Relaxed structures: Fm-3m Li3Sb(110) on Pmn21 AgCd2GaS4(100)

3 cells of Li3Sb(110) on 2 of AgCd2GaS4(100), with [001] along [001]; the film is strained by +1.3% and −0.3% in the plane and −0.3% along its normal. The learned potential PET-MAD placed the film on the substrate, for up to three pairs of terminations. DFT then relaxed up to 6 Å on each side of the interface, with the rest of the substrate held and the rest of the film rigid, and the same atoms of each slab alone.

The interface (12 Ag, 24 Cd, 12 Ga, 90 Li, 48 S and 30 Sb atoms), relaxed in r2SCAN+rVV10:
216
Lattice="6.6091 0 0 0 13.8047 0 0 0 60.48" pbc="T T F"
S 2.684 4.896 7.512
S 2.684 11.798 7.512
S 5.941 2.275 8.07
S 5.941 9.177 8.07
Cd 3.536 2.828 8.44
Cd 0.461 4.504 8.367
Cd 3.536 9.73 8.44
Cd 0.461 11.406 8.367
S 2.342 1.209 9.949
Ag 3.234 5.634 9.856
S 2.342 8.111 9.949
Ag 3.234 12.536 9.856
Ga 0.045 1.249 9.952
S 5.837 6.006 9.963
Ga 0.045 8.152 9.952
S 5.837 12.908 9.963
S 5.892 2.262 11.867
S 5.892 9.165 11.867
Cd 3.35 2.215 12.028
Cd 0.034 4.694 11.97
Cd 3.35 9.117 12.028
Cd 0.034 11.596 11.97
S 2.581 4.654 12.127
S 2.581 11.557 12.127
S 2.542 0.928 14.028
Ag 0.008 1.112 14.028
Ga 3.316 5.688 14.028
S 5.591 5.676 14.028
S 2.542 7.831 14.028
Ag 0.008 8.015 14.028
Ga 3.316 12.591 14.028
S 5.591 12.578 14.028
S 2.567 4.667 15.924
S 2.567 11.569 15.924
Cd 3.335 2.244 16.04
Cd 3.335 9.146 16.04
Cd 0.03 4.659 16.084
Cd 0.03 11.561 16.084
S 5.872 2.236 16.2
S 5.872 9.138 16.2
Ga 0.011 1.214 18.096
S 2.287 1.226 18.096
Ag 3.312 5.79 18.096
S 5.847 5.974 18.096
Ga 0.011 8.116 18.096
S 2.287 8.129 18.096
Ag 3.312 12.692 18.096
S 5.847 12.876 18.096
S 5.872 2.236 19.992
S 5.872 9.138 19.992
Cd 0.03 4.659 20.107
Cd 0.03 11.561 20.107
Cd 3.335 2.244 20.152
Cd 3.335 9.146 20.152
S 2.567 4.667 20.267
S 2.567 11.569 20.267
S 2.542 0.928 22.163
Ag 0.008 1.112 22.163
Ga 3.316 5.688 22.163
S 5.591 5.676 22.163
S 2.542 7.831 22.163
Ag 0.008 8.015 22.163
Ga 3.316 12.591 22.163
S 5.591 12.578 22.163
S 2.567 4.667 24.059
S 2.567 11.569 24.059
Cd 3.335 2.244 24.175
Cd 0.03 4.659 24.22
Cd 3.335 9.146 24.175
Cd 0.03 11.561 24.22
S 5.872 2.236 24.335
S 5.872 9.138 24.335
S 2.336 1.145 26.183
Ga 0.067 1.172 26.161
Ag 3.348 5.889 26.183
Ga 0.024 8.144 26.228
S 5.874 5.989 26.273
S 2.302 8.202 26.256
Ag 3.308 12.593 26.272
S 5.822 12.852 26.267
S 6.014 2.224 28.016
Cd 3.408 2.287 28.148
S 5.904 9.172 28.128
S 2.417 4.598 28.182
Cd 3.281 9.413 28.25
Cd 6.508 4.728 28.387
S 2.182 11.758 28.398
Cd 6.238 11.71 28.521
Ag 0.016 0.763 29.983
Ag 0.951 8.65 29.98
S 3.342 7.617 30.093
Ga 3.049 5.323 30.232
S 3.898 1.075 30.297
Ga 2.821 12.869 30.294
S 5.249 4.784 30.584
S 4.725 11.49 30.65
Li 5.073 9.088 30.906
Li 6.15 2.797 31.763
Li 2.804 2.069 32.142
Li 6.261 6.54 32.072
Li 4.863 13.651 32.194
Sb 1.146 13.551 32.266
Sb 1.625 4.567 32.373
Li 2.857 7.187 32.393
Li 2.941 10.977 32.354
Li 6.115 11.3 32.534
Sb 0.957 9.087 32.635
Li 4.33 4.576 32.768
Sb 4.695 2.166 34.44
Li 1.105 2.156 34.49
Li 1.074 6.909 34.556
Li 2.956 9.013 34.613
Li 5.907 9.102 34.647
Li 2.923 13.732 34.578
Li 6.254 4.516 34.674
Sb 4.575 6.706 34.667
Li 1.271 11.197 34.715
Sb 4.417 11.44 34.728
Li 6.145 13.582 34.708
Li 2.894 4.49 34.785
Li 2.872 2.165 36.934
Li 6.177 2.165 36.934
Sb 1.22 4.466 36.934
Li 4.524 4.466 36.934
Li 2.872 6.767 36.934
Li 6.177 6.767 36.934
Sb 1.22 9.068 36.934
Li 4.524 9.068 36.934
Li 2.872 11.369 36.934
Li 6.177 11.369 36.934
Sb 1.22 13.669 36.934
Li 4.524 13.669 36.934
Li 1.22 2.165 39.234
Sb 4.524 2.165 39.234
Li 2.872 4.466 39.234
Li 6.177 4.466 39.234
Li 1.22 6.767 39.234
Sb 4.524 6.767 39.234
Li 2.872 9.068 39.234
Li 6.177 9.068 39.234
Li 1.22 11.369 39.234
Sb 4.524 11.369 39.234
Li 2.872 13.669 39.234
Li 6.177 13.669 39.234
Li 2.872 2.165 41.535
Li 6.177 2.165 41.535
Sb 1.22 4.466 41.535
Li 4.524 4.466 41.535
Li 2.872 6.767 41.535
Li 6.177 6.767 41.535
Sb 1.22 9.068 41.535
Li 4.524 9.068 41.535
Li 2.872 11.369 41.535
Li 6.177 11.369 41.535
Sb 1.22 13.669 41.535
Li 4.524 13.669 41.535
Li 1.22 2.165 43.836
Sb 4.524 2.165 43.836
Li 2.872 4.466 43.836
Li 6.177 4.466 43.836
Li 1.22 6.767 43.836
Sb 4.524 6.767 43.836
Li 2.872 9.068 43.836
Li 6.177 9.068 43.836
Li 1.22 11.369 43.836
Sb 4.524 11.369 43.836
Li 2.872 13.669 43.836
Li 6.177 13.669 43.836
Li 2.872 2.165 46.136
Li 6.177 2.165 46.136
Sb 1.22 4.466 46.136
Li 4.524 4.466 46.136
Li 2.872 6.767 46.136
Li 6.177 6.767 46.136
Sb 1.22 9.068 46.136
Li 4.524 9.068 46.136
Li 2.872 11.369 46.136
Li 6.177 11.369 46.136
Sb 1.22 13.669 46.136
Li 4.524 13.669 46.136
Li 1.22 2.165 48.437
Sb 4.524 2.165 48.437
Li 2.872 4.466 48.437
Li 6.177 4.466 48.437
Li 1.22 6.767 48.437
Sb 4.524 6.767 48.437
Li 2.872 9.068 48.437
Li 6.177 9.068 48.437
Li 1.22 11.369 48.437
Sb 4.524 11.369 48.437
Li 2.872 13.669 48.437
Li 6.177 13.669 48.437
Li 2.933 2.163 50.693
Li 6.114 2.163 50.695
Li 4.517 4.462 50.715
Li 2.933 6.764 50.693
Li 6.114 6.764 50.695
Li 4.517 9.064 50.715
Li 2.933 11.366 50.693
Li 6.114 11.366 50.695
Li 4.517 13.665 50.715
Sb 1.22 4.465 50.824
Sb 1.22 9.066 50.824
Sb 1.22 13.668 50.824
Li 1.218 2.162 52.707
Li 1.218 6.764 52.707
Li 1.218 11.365 52.707
Sb 4.525 2.162 52.976
Li 3.103 4.464 53.047
Li 5.942 4.464 53.046
Sb 4.525 6.763 52.976
Li 3.103 9.065 53.047
Li 5.942 9.065 53.046
Sb 4.525 11.365 52.976
Li 3.103 13.667 53.047
Li 5.942 13.667 53.046

The strained slab of Fm-3m Li3Sb(110) alone (90 Li and 30 Sb atoms), relaxed in r2SCAN+rVV10:
120
Lattice="6.6091 0 0 0 13.8047 0 0 0 34.56" pbc="T T F"
Li 2.631 2.168 6.883
Li 6.404 2.174 6.888
Li 2.63 6.776 6.882
Li 6.404 6.77 6.889
Li 2.63 11.374 6.875
Li 6.402 11.374 6.889
Sb 1.217 4.472 7.004
Sb 1.209 9.074 7.003
Sb 1.21 13.675 7.003
Li 4.509 4.472 7.261
Li 4.526 9.073 7.262
Li 4.525 13.675 7.263
Sb 4.518 2.171 9.145
Sb 4.517 6.773 9.144
Sb 4.515 11.374 9.143
Li 1.217 2.17 9.213
Li 1.218 6.771 9.213
Li 1.224 11.373 9.207
Li 2.797 4.471 9.279
Li 6.239 4.472 9.275
Li 2.797 9.073 9.275
Li 6.24 9.075 9.279
Li 2.797 13.676 9.276
Li 6.24 13.673 9.279
Li 2.867 2.174 11.54
Li 6.171 2.174 11.54
Sb 1.214 4.474 11.54
Li 4.519 4.474 11.54
Li 2.867 6.775 11.54
Li 6.171 6.775 11.54
Sb 1.214 9.076 11.54
Li 4.519 9.076 11.54
Li 2.867 11.377 11.54
Li 6.171 11.377 11.54
Sb 1.214 13.678 11.54
Li 4.519 13.678 11.54
Li 1.214 2.174 13.841
Sb 4.519 2.174 13.841
Li 2.867 4.474 13.841
Li 6.171 4.474 13.841
Li 1.214 6.775 13.841
Sb 4.519 6.775 13.841
Li 2.867 9.076 13.841
Li 6.171 9.076 13.841
Li 1.214 11.377 13.841
Sb 4.519 11.377 13.841
Li 2.867 13.678 13.841
Li 6.171 13.678 13.841
Li 2.867 2.174 16.142
Li 6.171 2.174 16.142
Sb 1.214 4.474 16.142
Li 4.519 4.474 16.142
Li 2.867 6.775 16.142
Li 6.171 6.775 16.142
Sb 1.214 9.076 16.142
Li 4.519 9.076 16.142
Li 2.867 11.377 16.142
Li 6.171 11.377 16.142
Sb 1.214 13.678 16.142
Li 4.519 13.678 16.142
Li 1.214 2.174 18.442
Sb 4.519 2.174 18.442
Li 2.867 4.474 18.442
Li 6.171 4.474 18.442
Li 1.214 6.775 18.442
Sb 4.519 6.775 18.442
Li 2.867 9.076 18.442
Li 6.171 9.076 18.442
Li 1.214 11.377 18.442
Sb 4.519 11.377 18.442
Li 2.867 13.678 18.442
Li 6.171 13.678 18.442
Li 2.867 2.174 20.743
Li 6.171 2.174 20.743
Sb 1.214 4.474 20.743
Li 4.519 4.474 20.743
Li 2.867 6.775 20.743
Li 6.171 6.775 20.743
Sb 1.214 9.076 20.743
Li 4.519 9.076 20.743
Li 2.867 11.377 20.743
Li 6.171 11.377 20.743
Sb 1.214 13.678 20.743
Li 4.519 13.678 20.743
Li 1.214 2.174 23.044
Sb 4.519 2.174 23.044
Li 2.867 4.474 23.044
Li 6.171 4.474 23.044
Li 1.214 6.775 23.044
Sb 4.519 6.775 23.044
Li 2.867 9.076 23.044
Li 6.171 9.076 23.044
Li 1.214 11.377 23.044
Sb 4.519 11.377 23.044
Li 2.867 13.678 23.044
Li 6.171 13.678 23.044
Li 2.928 2.171 25.3
Li 6.108 2.171 25.301
Li 4.511 4.47 25.321
Li 2.928 6.772 25.3
Li 6.108 6.772 25.301
Li 4.511 9.072 25.321
Li 2.928 11.374 25.3
Li 6.108 11.374 25.301
Li 4.511 13.673 25.321
Sb 1.215 4.473 25.431
Sb 1.215 9.074 25.431
Sb 1.215 13.676 25.431
Li 1.213 2.17 27.313
Li 1.213 6.772 27.313
Li 1.213 11.373 27.313
Sb 4.52 2.17 27.582
Sb 4.52 6.772 27.582
Sb 4.52 11.373 27.582
Li 3.098 4.472 27.653
Li 5.936 4.472 27.653
Li 3.098 9.073 27.653
Li 5.936 9.073 27.653
Li 3.098 13.675 27.653
Li 5.936 13.675 27.653

The interface (12 Ag, 24 Cd, 12 Ga, 90 Li, 48 S and 30 Sb atoms), relaxed in r2SCAN+rVV10:
216
Lattice="6.6091 0 0 0 13.8047 0 0 0 60.48" pbc="T T F"
S 2.26 1.436 7.386
S 2.26 8.338 7.386
S 5.91 5.937 7.482
S 5.91 12.839 7.482
Ga 0.283 0.88 8.113
Ag 3.529 6.31 8.095
Ga 0.283 7.782 8.113
Ag 3.529 13.212 8.095
Cd 3.299 2.227 9.538
Cd 0.031 4.655 9.515
Cd 3.299 9.129 9.538
Cd 0.031 11.557 9.515
S 5.863 2.232 9.565
S 5.863 9.135 9.565
S 2.572 4.667 9.769
S 2.572 11.569 9.769
S 2.583 0.945 11.635
S 5.599 5.622 11.638
S 2.583 7.848 11.635
S 5.599 12.524 11.638
Ag 0.047 1.029 11.727
Ga 3.32 5.684 11.662
Ag 0.047 7.931 11.727
Ga 3.32 12.586 11.662
S 2.567 4.667 13.553
S 2.567 11.569 13.553
Cd 3.335 2.244 13.668
Cd 0.03 4.659 13.713
Cd 3.335 9.146 13.668
Cd 0.03 11.561 13.713
S 5.872 2.236 13.828
S 5.872 9.138 13.828
Ga 0.011 1.214 15.725
S 2.287 1.226 15.725
Ag 3.312 5.79 15.725
S 5.847 5.974 15.725
Ga 0.011 8.116 15.725
S 2.287 8.129 15.725
Ag 3.312 12.692 15.725
S 5.847 12.876 15.725
S 5.872 2.236 17.621
S 5.872 9.138 17.621
Cd 0.03 4.659 17.736
Cd 0.03 11.561 17.736
Cd 3.335 2.244 17.781
Cd 3.335 9.146 17.781
S 2.567 4.667 17.896
S 2.567 11.569 17.896
S 2.542 0.928 19.792
Ag 0.008 1.112 19.792
Ga 3.316 5.688 19.792
S 5.591 5.676 19.792
S 2.542 7.831 19.792
Ag 0.008 8.015 19.792
Ga 3.316 12.591 19.792
S 5.591 12.578 19.792
S 2.567 4.667 21.688
S 2.567 11.569 21.688
Cd 3.335 2.244 21.804
Cd 0.03 4.659 21.848
Cd 3.335 9.146 21.804
Cd 0.03 11.561 21.848
S 5.872 2.236 21.963
S 5.872 9.138 21.963
Ga 0.011 1.214 23.86
S 2.287 1.226 23.86
Ag 3.312 5.79 23.86
S 5.847 5.974 23.86
Ga 0.011 8.116 23.86
S 2.287 8.129 23.86
Ag 3.312 12.692 23.86
S 5.847 12.876 23.86
S 5.841 2.208 25.803
S 2.549 4.386 25.806
Cd 0.019 4.674 25.845
S 5.862 9.071 25.822
S 2.539 11.49 25.795
Cd 6.598 11.515 25.91
Cd 3.299 1.956 26.05
Cd 3.315 9.076 25.985
Ga 3.245 5.438 27.66
S 2.373 7.512 27.739
Ga 3.261 12.306 27.782
S 2.419 0.63 28.038
Ag 6.427 1.003 27.958
S 5.53 5.603 27.967
S 5.535 12.408 28.066
Ag 6.421 8.158 28.25
S 2.308 10.636 28.962
Cd 0.001 3.713 29.195
S 2.42 4.356 29.464
Cd 3.094 8.25 30.031
Cd 3.122 1.943 30.107
Cd 0.32 11.581 30.149
S 5.684 1.76 30.387
S 5.597 9.261 30.413
Li 3.884 10.982 30.615
Li 3.351 4.966 31.613
Li 0.549 0.621 32.045
Li 0.613 9.462 32.242
Li 5.022 7.979 32.386
Li 3.787 0.361 32.505
Li 0.669 5.056 32.506
Sb 2.279 7.292 32.488
Sb 2.057 12.028 32.469
Sb 2.264 2.657 32.7
Li 5.348 2.757 32.654
Li 5.707 11.822 32.94
Li 2.81 9.627 33.9
Li 1.947 0.389 34.591
Li 2.555 4.952 34.589
Sb 5.574 0.324 34.67
Sb 5.537 4.964 34.671
Li 0.585 7.356 34.714
Sb 5.515 9.636 34.722
Li 0.546 2.723 34.818
Li 3.94 7.291 34.805
Li 3.914 2.559 34.871
Li 0.706 11.729 34.887
Li 3.841 11.96 34.879
Li 0.599 0.366 37.048
Li 3.903 0.366 37.048
Sb 2.251 2.667 37.048
Li 5.555 2.667 37.048
Li 0.599 4.968 37.048
Li 3.903 4.968 37.048
Sb 2.251 7.269 37.048
Li 5.555 7.269 37.048
Li 0.599 9.569 37.048
Li 3.903 9.569 37.048
Sb 2.251 11.87 37.048
Li 5.555 11.87 37.048
Li 2.251 0.366 39.349
Sb 5.555 0.366 39.349
Li 0.599 2.667 39.349
Li 3.903 2.667 39.349
Li 2.251 4.968 39.349
Sb 5.555 4.968 39.349
Li 0.599 7.269 39.349
Li 3.903 7.269 39.349
Li 2.251 9.569 39.349
Sb 5.555 9.569 39.349
Li 0.599 11.87 39.349
Li 3.903 11.87 39.349
Li 0.599 0.366 41.65
Li 3.903 0.366 41.65
Sb 2.251 2.667 41.65
Li 5.555 2.667 41.65
Li 0.599 4.968 41.65
Li 3.903 4.968 41.65
Sb 2.251 7.269 41.65
Li 5.555 7.269 41.65
Li 0.599 9.569 41.65
Li 3.903 9.569 41.65
Sb 2.251 11.87 41.65
Li 5.555 11.87 41.65
Li 2.251 0.366 43.95
Sb 5.555 0.366 43.95
Li 0.599 2.667 43.95
Li 3.903 2.667 43.95
Li 2.251 4.968 43.95
Sb 5.555 4.968 43.95
Li 0.599 7.269 43.95
Li 3.903 7.269 43.95
Li 2.251 9.569 43.95
Sb 5.555 9.569 43.95
Li 0.599 11.87 43.95
Li 3.903 11.87 43.95
Li 0.599 0.366 46.251
Li 3.903 0.366 46.251
Sb 2.251 2.667 46.251
Li 5.555 2.667 46.251
Li 0.599 4.968 46.251
Li 3.903 4.968 46.251
Sb 2.251 7.269 46.251
Li 5.555 7.269 46.251
Li 0.599 9.569 46.251
Li 3.903 9.569 46.251
Sb 2.251 11.87 46.251
Li 5.555 11.87 46.251
Li 2.251 0.366 48.551
Sb 5.555 0.366 48.551
Li 0.599 2.667 48.551
Li 3.903 2.667 48.551
Li 2.251 4.968 48.551
Sb 5.555 4.968 48.551
Li 0.599 7.269 48.551
Li 3.903 7.269 48.551
Li 2.251 9.569 48.551
Sb 5.555 9.569 48.551
Li 0.599 11.87 48.551
Li 3.903 11.87 48.551
Li 0.536 0.363 50.809
Li 3.964 0.363 50.808
Li 5.548 2.663 50.829
Li 0.536 4.965 50.809
Li 3.964 4.965 50.808
Li 5.548 7.264 50.829
Li 0.536 9.566 50.809
Li 3.964 9.566 50.808
Li 5.548 11.866 50.829
Sb 2.251 2.665 50.939
Sb 2.251 7.267 50.939
Sb 2.251 11.868 50.939
Li 2.249 0.363 52.821
Li 2.249 4.964 52.821
Li 2.249 9.566 52.821
Sb 5.556 0.363 53.09
Sb 5.556 4.964 53.09
Sb 5.556 9.566 53.09
Li 0.364 2.664 53.161
Li 4.135 2.664 53.161
Li 0.364 7.266 53.161
Li 4.135 7.266 53.161
Li 0.364 11.868 53.161
Li 4.135 11.868 53.161
